Relaxed crystal structures

YRhGe (Pnma), relaxed in r2SCAN:
{"group": "Pnma", "cell": {"a": 6.93, "b": 4.294, "c": 7.541}, "sites": [["Y", "4c", 0.0024, 0.25, 0.1957], ["Rh", "4c", 0.1545, 0.25, 0.5679], ["Ge", "4c", 0.2901, 0.25, 0.896]]}
